Relaxed crystal structures

Mg6CdIn (P-6m2), relaxed in r2SCAN:
{"group": "P-6m2", "cell": {"a": 6.314, "c": 5.05}, "sites": [["Mg", "3j", 0.5007, 0.4993, 0], ["Mg", "3k", 0.8348, 0.1652, 0.5], ["Cd", "1a", 0, 0, 0], ["In", "1d", "1/3", "2/3", 0.5]]}

Mg3Cd3O2 (P-3m1), relaxed in r2SCAN:
{"group": "P-3m1", "cell": {"a": 3.082, "c": 14.746}, "sites": [["Mg", "1a", 0, 0, 0], ["O", "2d", "1/3", "2/3", 0.0811], ["Mg", "2d", "2/3", "1/3", 0.1656], ["Cd", "2d", "1/3", "2/3", 0.3303], ["Cd", "1b", 0, 0, 0.5]]}

Mg2Cd3O (R-3m), no spin, relaxed in r2SCAN:
{"group": "R-3m", "cell": {"a": 3.128, "c": 36.811}, "sites": [["O", "3a", 0, 0, 0], ["Mg", "6c", 0, 0, 0.2997], ["Cd", "6c", 0, 0, 0.0993], ["Cd", "3b", 0, 0, 0.5]]}

Mg3Cd2N (P-3m1), relaxed in r2SCAN:
{"group": "P-3m1", "cell": {"a": 3.186, "c": 12.356}, "sites": [["N", "1a", 0, 0, 0], ["Mg", "2d", "1/3", "2/3", 0.0834], ["Cd", "2d", "2/3", "1/3", 0.2993], ["Mg", "1b", 0, 0, 0.5]]}

Mg3In2N (P-3m1), relaxed in r2SCAN:
{"group": "P-3m1", "cell": {"a": 3.254, "c": 12.312}, "sites": [["N", "1a", 0, 0, 0], ["Mg", "2d", "1/3", "2/3", 0.0825], ["In", "2d", "2/3", "1/3", 0.2998], ["Mg", "1b", 0, 0, 0.5]]}

Mg3In3N2 (P-3m1), relaxed in r2SCAN:
{"group": "P-3m1", "cell": {"a": 3.283, "c": 15.177}, "sites": [["Mg", "1a", 0, 0, 0], ["N", "2d", "1/3", "2/3", 0.0876], ["Mg", "2d", "2/3", "1/3", 0.1354], ["In", "2d", "1/3", "2/3", 0.3166], ["In", "1b", 0, 0, 0.5]]}

Mg4In3N (P-3m1), relaxed in r2SCAN:
{"group": "P-3m1", "cell": {"a": 3.275, "c": 17.116}, "sites": [["N", "1a", 0, 0, 0], ["Mg", "2d", "1/3", "2/3", 0.0593], ["In", "2d", "2/3", "1/3", 0.2147], ["Mg", "2d", "1/3", "2/3", 0.3579], ["In", "1b", 0, 0, 0.5]]}

MgCd (Pmma), relaxed in r2SCAN:
{"group": "Pmma", "cell": {"a": 4.953, "b": 3.213, "c": 5.248}, "sites": [["Cd", "2f", 0.25, 0.5, 0.8204], ["Mg", "2e", 0.25, 0, 0.3172]]}

Mg3In2N (R-3m), relaxed in r2SCAN:
{"group": "R-3m", "cell": {"a": 3.252, "c": 36.953}, "sites": [["N", "3a", 0, 0, 0], ["Mg", "6c", 0, 0, 0.3055], ["In", "6c", 0, 0, 0.0999], ["Mg", "3b", 0, 0, 0.5]]}

Mg3In2N (P-3m1), relaxed in r2SCAN:
{"group": "P-3m1", "cell": {"a": 3.262, "c": 12.784}, "sites": [["N", "1a", 0, 0, 0], ["Mg", "2d", "1/3", "2/3", 0.0791], ["In", "2d", "1/3", "2/3", 0.3086], ["Mg", "1b", 0, 0, 0.5]]}
